Relaxed structures: R-3m PdCoO2(0001) on P-4m2 InGaSb2(100) [zincblende (110)]

16 cells of PdCoO2(0001) on 4 of InGaSb2(100), with [4-510] along [011]; the film is strained by +4.5% and −1.1% in the plane and −0.4% along its normal. The learned potential PET-MAD placed the film on the substrate, for up to three pairs of terminations. DFT then relaxed up to 6 Å on each side of the interface, with the rest of the substrate held and the rest of the film rigid, and the same atoms of each slab alone.

The interface (32 Co, 20 Ga, 20 In, 64 O, 32 Pd and 40 Sb atoms), relaxed in r2SCAN+rVV10:
208
Lattice="4.4447 6.3882 0 -13.3339 6.3882 0 0 0 46.08" pbc="T T F"
Sb -6.674 4.46 7.043
Sb -2.229 4.46 7.043
Sb 2.215 4.46 7.043
Sb -6.674 10.848 7.043
In -8.896 5.939 7.794
In -4.452 5.939 7.794
In -0.007 5.939 7.794
In -8.896 12.327 7.794
Ga -6.662 3.246 9.426
Ga -2.217 3.246 9.426
Ga 2.228 3.246 9.426
Ga -6.662 9.634 9.426
Sb 0.003 1.752 9.485
Sb -8.886 8.14 9.485
Sb -4.441 8.14 9.485
Sb 0.003 8.14 9.485
In 0 0 11.703
Sb -6.667 4.681 11.703
Sb -2.222 4.681 11.703
Sb 2.222 4.681 11.703
In -8.889 6.388 11.703
In -4.445 6.388 11.703
In 0 6.388 11.703
Sb -6.667 11.069 11.703
Sb 0 1.708 13.925
Ga -6.667 3.194 13.925
Ga -2.222 3.194 13.925
Ga 2.222 3.194 13.925
Sb -8.889 8.096 13.925
Sb -4.445 8.096 13.925
Sb 0 8.096 13.925
Ga -6.667 9.582 13.925
In 0 0 16.147
Sb -6.667 4.681 16.147
Sb -2.222 4.681 16.147
Sb 2.222 4.681 16.147
In -8.889 6.388 16.147
In -4.445 6.388 16.147
In 0 6.388 16.147
Sb -6.667 11.069 16.147
Sb 0 1.708 18.37
Ga -6.667 3.194 18.37
Ga -2.222 3.194 18.37
Ga 2.222 3.194 18.37
Sb -8.889 8.096 18.37
Sb -4.445 8.096 18.37
Sb 0 8.096 18.37
Ga -6.667 9.582 18.37
In 0 0 20.592
Sb -6.667 4.681 20.592
Sb -2.222 4.681 20.592
Sb 2.222 4.681 20.592
In -8.889 6.388 20.592
In -4.445 6.388 20.592
In 0 6.388 20.592
Sb -6.667 11.069 20.592
Sb -4.468 8.216 22.72
Ga -11.107 9.454 22.726
Sb -0.052 1.657 22.822
Ga -2.26 3.163 22.776
Ga -6.697 3.289 22.835
Sb -0.063 8.14 22.792
Ga -6.707 9.637 22.811
Sb -8.857 8.046 22.87
In 0.02 6.285 24.849
In -4.426 6.435 24.81
In -8.997 12.562 24.916
Sb 2.112 4.432 24.99
Sb -2.277 4.656 24.982
Sb -6.712 4.809 25.039
Sb -6.601 11.102 25.046
In -8.932 6.603 25.333
Sb -8.843 8.778 27.328
Sb -0.513 1.002 27.422
Sb -4.087 7.727 27.363
Ga 1.523 3.691 27.532
Ga -6.32 3.932 27.51
Ga -3.042 4.383 27.542
Sb 0.378 7.196 27.503
Ga -6.007 10.135 27.488
Pd -4.542 3.319 29.147
Pd -2.338 1.539 29.248
Pd 0.371 2.385 29.309
Pd -9.258 4.651 29.304
Pd 1.055 5.276 29.257
Pd -6.49 5.403 29.319
Pd -3.733 6.115 29.275
Pd -11.156 6.614 29.307
Pd -8.395 7.377 29.344
Pd -5.652 8.219 29.296
Pd -2.94 8.985 29.291
Pd -10.299 9.421 29.338
Pd -7.629 10.148 29.294
Pd -1.623 4.283 29.364
Pd 3.915 5.872 29.377
Pd -1.078 7.013 29.437
O -2.593 1.453 31.403
O 0.194 2.26 31.426
O -4.551 3.417 31.398
O -9.255 4.641 31.439
O 1.018 5.03 31.427
O -3.712 6.193 31.429
O -11.206 6.618 31.428
O -5.689 8.212 31.417
O -2.877 9.039 31.415
O -10.385 9.427 31.435
O -7.603 10.231 31.427
O -1.752 4.239 31.484
O -6.497 5.441 31.461
O 3.788 5.794 31.456
O -0.98 7.013 31.494
O -8.43 7.389 31.459
Co -1.012 1.048 32.366
Co -2.96 3.04 32.369
Co -0.17 3.844 32.393
Co -7.681 4.245 32.383
Co 2.601 4.64 32.386
Co -4.904 5.029 32.372
Co -2.135 5.831 32.414
Co -9.618 6.234 32.383
Co 0.655 6.634 32.374
Co -6.848 7.029 32.398
Co -4.075 7.829 32.357
Co -11.567 8.234 32.367
Co -1.296 8.636 32.378
Co -8.787 9.029 32.376
Co -6.011 9.829 32.365
Co -7.955 11.817 32.378
O -1.364 2.649 33.317
O 1.423 3.445 33.324
O -6.085 3.854 33.317
O -3.322 4.632 33.325
O -0.521 5.453 33.332
O -8.034 5.843 33.334
O 2.25 6.258 33.313
O -5.241 6.645 33.318
O -12.753 7.046 33.313
O -2.497 7.459 33.324
O -9.976 7.847 33.318
O 0.298 8.242 33.313
O -7.199 8.653 33.318
O -4.426 9.431 33.31
O -9.137 10.634 33.323
O -6.359 11.43 33.318
Pd -1.372 2.647 35.307
Pd 1.406 3.445 35.307
Pd -6.094 3.844 35.307
Pd -3.317 4.643 35.307
Pd -0.539 5.441 35.307
Pd -8.039 5.841 35.307
Pd 2.239 6.24 35.307
Pd -5.261 6.639 35.307
Pd -12.761 7.038 35.307
Pd -2.483 7.438 35.307
Pd -9.983 7.837 35.307
Pd 0.295 8.236 35.307
Pd -7.206 8.636 35.307
Pd -4.428 9.434 35.307
Pd -9.15 10.632 35.307
Pd -6.372 11.43 35.307
O -1.382 2.639 37.275
O 1.396 3.438 37.275
O -6.104 3.837 37.275
O -3.326 4.636 37.275
O -0.548 5.434 37.275
O -8.049 5.834 37.275
O 2.23 6.233 37.275
O -5.271 6.632 37.275
O -12.771 7.031 37.275
O -2.493 7.431 37.275
O -9.993 7.83 37.275
O 0.285 8.229 37.275
O -7.215 8.629 37.275
O -4.437 9.427 37.275
O -9.16 10.625 37.275
O -6.382 11.423 37.275
Co -2.565 1.454 38.24
Co 0.213 2.253 38.24
Co -4.51 3.451 38.24
Co -1.732 4.249 38.24
Co -9.232 4.649 38.24
Co 1.046 5.048 38.24
Co -6.454 5.447 38.24
Co 3.824 5.846 38.24
Co -3.676 6.246 38.24
Co -11.177 6.645 38.24
Co -0.899 7.044 38.24
Co -8.399 7.444 38.24
Co -5.621 8.242 38.24
Co -2.843 9.04 38.24
Co -10.343 9.44 38.24
Co -7.566 10.238 38.24
O -0.98 1.061 39.089
O -2.924 3.058 39.089
O -0.146 3.856 39.089
O -7.647 4.255 39.089
O 2.631 4.655 39.089
O -4.869 5.054 39.089
O -2.091 5.852 39.089
O -9.591 6.252 39.089
O 0.687 6.651 39.089
O -6.813 7.05 39.089
O -4.035 7.849 39.089
O -11.536 8.248 39.089
O -1.258 8.647 39.089
O -8.758 9.046 39.089
O -5.98 9.845 39.089
O -7.925 11.841 39.089

The strained slab of R-3m PdCoO2(0001) alone (32 Co, 64 O and 32 Pd atoms), relaxed in r2SCAN+rVV10:
128
Lattice="4.4447 6.3882 0 -13.3339 6.3882 0 0 0 23.04" pbc="T T F"
Pd -2.578 1.463 6.675
Pd 0.2 2.261 6.675
Pd -4.522 3.459 6.675
Pd -1.744 4.257 6.674
Pd -9.245 4.657 6.675
Pd 1.034 5.056 6.675
Pd -6.467 5.455 6.675
Pd 3.812 5.855 6.675
Pd -3.689 6.254 6.675
Pd -11.189 6.653 6.675
Pd -0.911 7.052 6.675
Pd -8.411 7.452 6.674
Pd -5.633 8.25 6.674
Pd -2.855 9.049 6.675
Pd -10.356 9.448 6.675
Pd -7.578 10.246 6.675
O -2.612 1.436 8.705
O 0.166 2.234 8.705
O -4.556 3.432 8.704
O -1.778 4.23 8.704
O -9.279 4.63 8.705
O 1 5.028 8.705
O -6.501 5.428 8.705
O 3.778 5.827 8.704
O -3.723 6.227 8.704
O -11.223 6.625 8.704
O -0.945 7.025 8.705
O -8.445 7.424 8.704
O -5.667 8.223 8.704
O -2.889 9.021 8.705
O -10.39 9.421 8.705
O -7.612 10.219 8.705
Co -1.02 1.047 9.644
Co -2.965 3.044 9.645
Co -0.187 3.842 9.645
Co -7.687 4.241 9.645
Co 2.591 4.641 9.645
Co -4.91 5.04 9.644
Co -2.132 5.838 9.645
Co -9.632 6.238 9.645
Co 0.647 6.637 9.645
Co -6.854 7.037 9.645
Co -4.076 7.834 9.645
Co -11.577 8.233 9.644
Co -1.298 8.633 9.645
Co -8.799 9.032 9.645
Co -6.02 9.831 9.645
Co -7.965 11.827 9.645
O -1.373 2.655 10.589
O 1.405 3.454 10.589
O -6.096 3.854 10.589
O -3.318 4.652 10.59
O -0.54 5.451 10.589
O -8.04 5.849 10.589
O 2.238 6.249 10.59
O -5.262 6.648 10.589
O -12.763 7.048 10.59
O -2.484 7.446 10.589
O -9.985 7.846 10.589
O 0.294 8.245 10.589
O -7.207 8.645 10.589
O -4.429 9.443 10.589
O -9.151 10.64 10.589
O -6.373 11.439 10.589
Pd -1.38 2.65 12.586
Pd 1.397 3.449 12.586
Pd -6.103 3.848 12.586
Pd -3.325 4.646 12.586
Pd -0.547 5.445 12.586
Pd -8.047 5.844 12.586
Pd 2.231 6.244 12.586
Pd -5.269 6.643 12.586
Pd -12.77 7.042 12.586
Pd -2.492 7.441 12.586
Pd -9.992 7.841 12.586
Pd 0.286 8.24 12.586
Pd -7.214 8.639 12.586
Pd -4.436 9.438 12.586
Pd -9.159 10.635 12.586
Pd -6.381 11.434 12.586
O -1.39 2.643 14.554
O 1.388 3.442 14.554
O -6.112 3.841 14.554
O -3.335 4.639 14.554
O -0.557 5.438 14.554
O -8.057 5.837 14.554
O 2.221 6.237 14.554
O -5.279 6.636 14.554
O -12.78 7.035 14.554
O -2.501 7.434 14.554
O -10.002 7.834 14.554
O 0.277 8.233 14.554
O -7.224 8.632 14.554
O -4.446 9.431 14.554
O -9.168 10.628 14.554
O -6.39 11.427 14.554
Co -2.574 1.458 15.519
Co 0.204 2.257 15.519
Co -4.518 3.454 15.519
Co -1.74 4.253 15.519
Co -9.241 4.652 15.519
Co 1.038 5.051 15.519
Co -6.463 5.451 15.519
Co 3.816 5.85 15.519
Co -3.685 6.249 15.519
Co -11.185 6.649 15.519
Co -0.907 7.048 15.519
Co -8.407 7.447 15.519
Co -5.629 8.246 15.519
Co -2.852 9.044 15.519
Co -10.352 9.443 15.519
Co -7.574 10.242 15.519
O -0.988 1.065 16.368
O -2.933 3.061 16.368
O -0.155 3.86 16.368
O -7.655 4.259 16.368
O 2.623 4.658 16.368
O -4.877 5.057 16.368
O -2.099 5.856 16.368
O -9.6 6.255 16.368
O 0.678 6.654 16.368
O -6.822 7.054 16.368
O -4.044 7.852 16.368
O -11.544 8.252 16.368
O -1.266 8.651 16.368
O -8.766 9.05 16.368
O -5.988 9.849 16.368
O -7.933 11.845 16.368

The interface (32 Co, 20 Ga, 20 In, 64 O, 32 Pd and 40 Sb atoms), relaxed in r2SCAN+rVV10:
208
Lattice="4.4447 6.3882 0 -13.3339 6.3882 0 0 0 46.08" pbc="T T F"
Sb -0.003 1.559 6.883
Sb -8.892 7.947 6.883
Sb -4.447 7.947 6.883
Sb -0.003 7.947 6.883
Ga -2.225 2.757 7.744
Ga -11.115 9.146 7.744
Ga -6.67 9.146 7.744
Ga -2.225 9.146 7.744
In 0.003 0.08 9.316
In -8.887 6.468 9.316
In -4.442 6.468 9.316
In 0.003 6.468 9.316
Sb -6.668 4.735 9.476
Sb -2.223 4.736 9.476
Sb 2.222 4.736 9.476
Sb -6.668 11.124 9.476
Sb 0 1.708 11.644
Ga -6.667 3.194 11.644
Ga -2.222 3.194 11.644
Ga 2.222 3.194 11.644
Sb -8.889 8.096 11.644
Sb -4.445 8.096 11.644
Sb 0 8.096 11.644
Ga -6.667 9.582 11.644
In 0 0 13.866
Sb -6.667 4.681 13.866
Sb -2.222 4.681 13.866
Sb 2.222 4.681 13.866
In -8.889 6.388 13.866
In -4.445 6.388 13.866
In 0 6.388 13.866
Sb -6.667 11.069 13.866
Sb 0 1.708 16.088
Ga -6.667 3.194 16.088
Ga -2.222 3.194 16.088
Ga 2.222 3.194 16.088
Sb -8.889 8.096 16.088
Sb -4.445 8.096 16.088
Sb 0 8.096 16.088
Ga -6.667 9.582 16.088
In 0 0 18.311
Sb -6.667 4.681 18.311
Sb -2.222 4.681 18.311
Sb 2.222 4.681 18.311
In -8.889 6.388 18.311
In -4.445 6.388 18.311
In 0 6.388 18.311
Sb -6.667 11.069 18.311
Sb 0 1.708 20.533
Ga -6.667 3.194 20.533
Ga -2.222 3.194 20.533
Ga 2.222 3.194 20.533
Sb -8.889 8.096 20.533
Sb -4.445 8.096 20.533
Sb 0 8.096 20.533
Ga -6.667 9.582 20.533
Sb -2.166 4.686 22.746
Sb -6.633 4.769 22.685
In -8.922 6.358 22.718
In -4.359 6.38 22.719
In -8.867 12.727 22.725
Sb 2.227 4.665 22.782
In 0.03 6.434 22.799
Sb -6.67 10.997 22.789
Sb 0.075 1.683 24.931
Ga -2.115 3.184 24.943
Sb -4.244 8.175 24.871
Ga -6.627 9.38 24.945
Ga -6.565 3.486 24.995
Sb 0 8.203 25.005
Ga -10.984 9.549 24.995
Sb -8.881 7.875 25.051
In -0.59 0.781 27.49
Sb -1.842 4.024 27.525
Sb 2.635 4.175 27.514
Sb -6.439 4.847 27.487
In -9.465 6.416 27.469
In -0.616 7.11 27.52
In -3.952 7.373 27.504
Sb -6.414 9.764 27.603
Pd 2.352 5.97 29.439
Pd -4.508 9.179 29.412
Pd -9.039 10.405 29.448
Pd -1.251 2.466 29.484
Pd -6.014 3.531 29.548
Pd -0.481 5.189 29.455
Pd -7.947 5.548 29.495
Pd -5.274 6.249 29.458
Pd -2.377 7.221 29.516
Pd -7.184 8.381 29.529
Pd -6.275 11.316 29.535
Pd 1.528 3.258 29.551
Pd -3.228 4.413 29.551
Pd -12.599 6.865 29.578
Pd -9.916 7.691 29.57
Pd 0.5 8.043 29.555
O -1.25 2.385 31.611
O 1.5 3.181 31.637
O -5.974 3.556 31.638
O -3.24 4.394 31.635
O -0.415 5.214 31.588
O -7.944 5.597 31.607
O 2.357 6.013 31.588
O -5.155 6.388 31.591
O -2.37 7.19 31.624
O -7.114 8.367 31.623
O -4.316 9.186 31.584
O -9.018 10.392 31.604
O -6.259 11.219 31.636
O -12.626 6.8 31.68
O -9.875 7.604 31.677
O 0.419 8.004 31.67
Co -1.616 4.012 32.545
Co 1.164 4.813 32.543
Co -6.34 5.199 32.549
Co -5.505 7.998 32.541
Co -2.439 1.214 32.568
Co 0.331 2.014 32.587
Co -4.396 3.204 32.595
Co -9.113 4.404 32.552
Co -3.568 6.003 32.558
Co -11.051 6.411 32.607
Co -0.778 6.804 32.565
Co -8.282 7.201 32.579
Co -2.729 8.793 32.563
Co -10.224 9.209 32.576
Co -7.449 9.996 32.559
Co -9.386 11.997 32.556
O -0.851 0.819 33.511
O -2.781 2.827 33.511
O -0.028 3.642 33.499
O -7.524 4.017 33.5
O 2.75 4.434 33.498
O -4.758 4.829 33.507
O -1.972 5.611 33.498
O -9.451 6.004 33.519
O 0.817 6.413 33.502
O -6.678 6.805 33.497
O -3.92 7.614 33.496
O -11.407 8.029 33.527
O -1.142 8.399 33.518
O -8.628 8.819 33.51
O -5.849 9.603 33.497
O -7.805 11.595 33.512
Pd -0.861 0.82 35.494
Pd -2.805 2.816 35.494
Pd -0.027 3.615 35.494
Pd -7.528 4.014 35.494
Pd 2.751 4.413 35.494
Pd -4.75 4.813 35.494
Pd -1.972 5.611 35.494
Pd -9.472 6.01 35.494
Pd 0.806 6.41 35.494
Pd -6.694 6.809 35.494
Pd -3.916 7.607 35.494
Pd -11.417 8.007 35.494
Pd -1.139 8.406 35.494
Pd -8.639 8.805 35.494
Pd -5.861 9.604 35.494
Pd -7.806 11.6 35.494
O -0.87 0.813 37.461
O -2.815 2.809 37.461
O -0.037 3.608 37.461
O -7.537 4.007 37.461
O 2.741 4.406 37.461
O -4.76 4.806 37.461
O -1.982 5.604 37.461
O -9.482 6.003 37.461
O 0.796 6.403 37.461
O -6.704 6.802 37.461
O -3.926 7.6 37.461
O -11.426 8 37.461
O -1.148 8.399 37.461
O -8.649 8.798 37.461
O -5.871 9.597 37.461
O -7.815 11.593 37.461
Co -1.221 2.423 38.427
Co 1.557 3.221 38.427
Co -5.943 3.62 38.427
Co -3.165 4.419 38.427
Co -0.387 5.218 38.427
Co -7.888 5.617 38.427
Co 2.391 6.016 38.427
Co -5.11 6.415 38.427
Co -12.61 6.815 38.427
Co -2.332 7.214 38.427
Co -9.832 7.613 38.427
Co 0.446 8.012 38.427
Co -7.054 8.412 38.427
Co -4.276 9.21 38.427
Co -8.999 10.408 38.427
Co -6.221 11.207 38.427
O -2.413 1.231 39.276
O 0.365 2.029 39.276
O -4.358 3.227 39.276
O -1.58 4.026 39.276
O -9.08 4.425 39.276
O 1.198 4.824 39.276
O -6.302 5.223 39.276
O -3.524 6.022 39.276
O -11.025 6.421 39.276
O -0.746 6.821 39.276
O -8.247 7.22 39.276
O -5.469 8.018 39.276
O -2.691 8.817 39.276
O -10.191 9.216 39.276
O -7.413 10.015 39.276
O -9.358 12.011 39.276

The interface (32 Co, 20 Ga, 20 In, 64 O, 32 Pd and 40 Sb atoms), relaxed in r2SCAN+rVV10:
208
Lattice="4.4447 6.3882 0 -13.3339 6.3882 0 0 0 44.8" pbc="T T F"
Sb -6.674 4.46 6.581
Sb -2.229 4.46 6.581
Sb 2.215 4.46 6.581
Sb -6.674 10.848 6.581
In -8.896 5.939 7.331
In -4.452 5.939 7.331
In -0.007 5.939 7.331
In -8.896 12.327 7.331
Sb 0.003 1.752 9.023
Ga -6.662 3.246 8.963
Ga -2.217 3.246 8.963
Ga 2.228 3.246 8.963
Sb -8.886 8.14 9.023
Sb -4.441 8.14 9.023
Sb 0.003 8.14 9.023
Ga -6.662 9.634 8.963
In 0 0 11.24
Sb -6.667 4.681 11.24
Sb -2.222 4.681 11.24
Sb 2.222 4.681 11.24
In -8.889 6.388 11.24
In -4.445 6.388 11.24
In 0 6.388 11.24
Sb -6.667 11.069 11.24
Sb 0 1.708 13.463
Ga -6.667 3.194 13.463
Ga -2.222 3.194 13.463
Ga 2.222 3.194 13.463
Sb -8.889 8.096 13.463
Sb -4.445 8.096 13.463
Sb 0 8.096 13.463
Ga -6.667 9.582 13.463
In 0 0 15.685
Sb -6.667 4.681 15.685
Sb -2.222 4.681 15.685
Sb 2.222 4.681 15.685
In -8.889 6.388 15.685
In -4.445 6.388 15.685
In 0 6.388 15.685
Sb -6.667 11.069 15.685
Sb 0 1.708 17.907
Ga -6.667 3.194 17.907
Ga -2.222 3.194 17.907
Ga 2.222 3.194 17.907
Sb -8.889 8.096 17.907
Sb -4.445 8.096 17.907
Sb 0 8.096 17.907
Ga -6.667 9.582 17.907
In 0 0 20.13
Sb -6.667 4.681 20.13
Sb -2.222 4.681 20.13
Sb 2.222 4.681 20.13
In -8.889 6.388 20.13
In -4.445 6.388 20.13
In 0 6.388 20.13
Sb -6.667 11.069 20.13
Ga -2.183 3.081 22.274
Ga -6.622 9.628 22.343
Ga -2.232 9.573 22.311
Sb -0.008 1.545 22.441
Ga 2.141 3.163 22.351
Sb -4.433 8.094 22.361
Sb -0.025 8.084 22.392
Sb -8.892 8.192 22.351
Sb -6.849 4.963 24.289
In -4.366 6.107 24.341
Sb -2.168 4.515 24.48
Sb -6.406 11.151 24.511
In -8.919 12.309 24.501
In -0.086 6.316 24.594
Sb 2.035 4.538 24.65
In -8.934 6.75 24.763
Sb -4.011 7.963 26.385
Sb -0.341 8.427 26.409
Sb -0.135 1.479 26.452
Ga -2.343 2.852 26.537
Ga -6.852 3.661 26.504
Sb -8.68 8.906 26.487
Ga -6.13 9.435 26.545
Ga 1.856 3.291 27.1
O -7.162 4.081 28.314
O -0.485 0.925 28.396
O -2.439 2.959 28.419
O 0.405 3.715 28.427
O 2.972 4.388 28.39
O -4.415 4.878 28.415
O -1.633 5.695 28.435
O -9.157 6.086 28.413
O 1.131 6.494 28.449
O -6.388 6.88 28.438
O -3.656 7.661 28.379
O -11.083 8.184 28.433
O -0.756 8.432 28.418
O -5.627 9.686 28.378
O -7.489 11.65 28.412
O -8.381 8.826 28.501
Co -8.808 4.493 29.326
Co -5.99 5.283 29.348
Co -10.741 6.449 29.348
Co -2.136 1.282 29.383
Co -4.051 3.312 29.391
Co -1.267 4.125 29.39
Co 1.487 4.917 29.435
Co -3.236 6.045 29.355
Co -0.45 6.848 29.404
Co -7.978 7.208 29.403
Co -5.245 8.042 29.394
Co -2.413 8.86 29.362
Co -7.151 10.092 29.411
Co -9.048 12.055 29.35
Co 0.665 2.103 29.452
Co -9.933 9.261 29.482
O -0.936 2.485 30.331
O -5.666 3.641 30.299
O -2.866 4.484 30.321
O -7.615 5.61 30.299
O 2.692 6.092 30.315
O -4.847 6.451 30.314
O -12.344 6.838 30.314
O -2.074 7.276 30.309
O -9.574 7.625 30.349
O 0.756 8.07 30.33
O -6.796 8.45 30.34
O -3.996 9.26 30.283
O -8.732 10.487 30.343
O -5.934 11.255 30.299
O 1.821 3.282 30.385
O -0.109 5.283 30.353
Pd -0.931 2.482 32.318
Pd 1.835 3.272 32.343
Pd -5.66 3.655 32.304
Pd -2.876 4.483 32.315
Pd -0.11 5.281 32.329
Pd -7.614 5.645 32.303
Pd 2.681 6.087 32.313
Pd -4.842 6.462 32.309
Pd -12.338 6.85 32.312
Pd -2.06 7.279 32.307
Pd -9.558 7.646 32.324
Pd 0.751 8.07 32.316
Pd -6.772 8.459 32.319
Pd -3.986 9.265 32.296
Pd -8.717 10.479 32.326
Pd -5.933 11.259 32.307
O -0.933 2.48 34.305
O 1.845 3.279 34.305
O -5.655 3.678 34.305
O -2.877 4.476 34.305
O -0.099 5.275 34.305
O -7.6 5.674 34.305
O 2.679 6.074 34.305
O -4.822 6.473 34.305
O -12.322 6.872 34.305
O -2.044 7.271 34.305
O -9.544 7.671 34.305
O 0.734 8.07 34.305
O -6.766 8.469 34.305
O -3.988 9.268 34.305
O -8.711 10.466 34.305
O -5.933 11.264 34.305
Co -0.582 0.87 35.243
Co -2.526 2.867 35.243
Co 0.252 3.665 35.243
Co -7.249 4.064 35.243
Co 3.03 4.464 35.243
Co -4.471 4.863 35.243
Co -1.693 5.662 35.243
Co -9.193 6.061 35.243
Co 1.085 6.46 35.243
Co -6.415 6.859 35.243
Co -3.637 7.658 35.243
Co -11.138 8.057 35.243
Co -0.86 8.456 35.243
Co -8.36 8.856 35.243
Co -5.582 9.654 35.243
Co -7.527 11.65 35.243
O -2.173 1.259 36.166
O 0.604 2.057 36.166
O -4.118 3.255 36.166
O -1.34 4.053 36.166
O -8.84 4.453 36.166
O 1.438 4.852 36.166
O -6.062 5.251 36.166
O -3.284 6.05 36.166
O -10.785 6.449 36.166
O -0.507 6.848 36.166
O -8.007 7.248 36.166
O -5.229 8.046 36.166
O -2.451 8.845 36.166
O -9.951 9.244 36.166
O -7.174 10.043 36.166
O -9.118 12.039 36.166
Pd -2.15 1.278 38.217
Pd 0.628 2.076 38.217
Pd -4.095 3.274 38.217
Pd -1.317 4.073 38.217
Pd -8.817 4.472 38.217
Pd 1.461 4.871 38.217
Pd -6.039 5.27 38.217
Pd -3.261 6.069 38.217
Pd -10.761 6.468 38.217
Pd -0.483 6.867 38.217
Pd -7.984 7.267 38.217
Pd -5.206 8.065 38.217
Pd -2.428 8.864 38.217
Pd -9.928 9.263 38.217
Pd -7.15 10.062 38.217
Pd -9.095 12.058 38.217

The strained slab of R-3m PdCoO2(0001) alone (32 Co, 64 O and 32 Pd atoms), relaxed in r2SCAN+rVV10:
128
Lattice="4.4447 6.3882 0 -13.3339 6.3882 0 0 0 23.04" pbc="T T F"
O -0.55 0.887 6.657
O -2.494 2.883 6.659
O 0.284 3.682 6.659
O -7.217 4.081 6.658
O 3.062 4.48 6.658
O -4.44 4.88 6.658
O -1.661 5.679 6.658
O -9.161 6.077 6.658
O 1.116 6.477 6.659
O -6.384 6.876 6.658
O -3.605 7.675 6.659
O -11.106 8.074 6.659
O -0.828 8.473 6.658
O -8.328 8.872 6.657
O -5.551 9.671 6.658
O -7.495 11.667 6.659
Co -2.134 1.28 7.524
Co 0.643 2.078 7.524
Co -4.079 3.276 7.523
Co -1.301 4.075 7.523
Co -8.802 4.474 7.524
Co 1.477 4.873 7.523
Co -6.024 5.272 7.524
Co -3.246 6.071 7.524
Co -10.746 6.471 7.523
Co -0.468 6.87 7.524
Co -7.968 7.269 7.523
Co -5.19 8.067 7.524
Co -2.412 8.866 7.523
Co -9.912 9.265 7.524
Co -7.135 10.063 7.524
Co -9.079 12.06 7.523
O -0.951 2.465 8.487
O 1.827 3.263 8.487
O -5.673 3.662 8.488
O -2.895 4.46 8.488
O -0.117 5.259 8.487
O -7.618 5.659 8.487
O 2.661 6.058 8.488
O -4.84 6.457 8.487
O -12.34 6.856 8.488
O -2.062 7.255 8.487
O -9.562 7.655 8.488
O 0.716 8.054 8.487
O -6.784 8.453 8.488
O -4.006 9.252 8.487
O -8.729 10.45 8.488
O -5.951 11.248 8.487
Pd -0.939 2.471 10.461
Pd 1.839 3.27 10.461
Pd -5.662 3.669 10.461
Pd -2.884 4.468 10.461
Pd -0.106 5.266 10.461
Pd -7.606 5.665 10.461
Pd 2.672 6.064 10.461
Pd -4.828 6.464 10.461
Pd -12.329 6.863 10.461
Pd -2.05 7.262 10.461
Pd -9.551 7.662 10.461
Pd 0.728 8.061 10.461
Pd -6.773 8.46 10.461
Pd -3.995 9.259 10.461
Pd -8.717 10.456 10.461
Pd -5.939 11.255 10.461
O -0.932 2.475 12.459
O 1.846 3.273 12.459
O -5.654 3.673 12.459
O -2.876 4.471 12.459
O -0.098 5.27 12.459
O -7.598 5.669 12.459
O 2.68 6.068 12.459
O -4.821 6.467 12.459
O -12.321 6.867 12.459
O -2.043 7.266 12.459
O -9.543 7.665 12.459
O 0.735 8.065 12.459
O -6.765 8.464 12.459
O -3.987 9.262 12.459
O -8.71 10.46 12.459
O -5.932 11.259 12.459
Co -0.581 0.865 13.396
Co -2.525 2.861 13.396
Co 0.253 3.66 13.396
Co -7.248 4.059 13.396
Co 3.031 4.458 13.396
Co -4.47 4.858 13.396
Co -1.692 5.656 13.396
Co -9.192 6.055 13.396
Co 1.086 6.455 13.396
Co -6.414 6.854 13.396
Co -3.636 7.652 13.396
Co -11.137 8.052 13.396
Co -0.858 8.451 13.396
Co -8.359 8.85 13.396
Co -5.581 9.649 13.396
Co -7.525 11.645 13.396
O -2.172 1.253 14.319
O 0.606 2.052 14.319
O -4.117 3.25 14.319
O -1.339 4.048 14.319
O -8.839 4.447 14.319
O 1.439 4.847 14.319
O -6.061 5.246 14.319
O -3.283 6.044 14.319
O -10.784 6.444 14.319
O -0.505 6.843 14.319
O -8.006 7.242 14.319
O -5.228 8.041 14.319
O -2.45 8.839 14.319
O -9.95 9.239 14.319
O -7.173 10.037 14.319
O -9.117 12.033 14.319
Pd -2.149 1.272 16.37
Pd 0.629 2.071 16.37
Pd -4.093 3.269 16.37
Pd -1.316 4.067 16.37
Pd -8.816 4.466 16.37
Pd 1.462 4.866 16.37
Pd -6.038 5.265 16.37
Pd -3.26 6.064 16.37
Pd -10.76 6.463 16.37
Pd -0.482 6.862 16.37
Pd -7.982 7.261 16.37
Pd -5.205 8.06 16.37
Pd -2.427 8.858 16.37
Pd -9.927 9.258 16.37
Pd -7.149 10.056 16.37
Pd -9.094 12.053 16.37
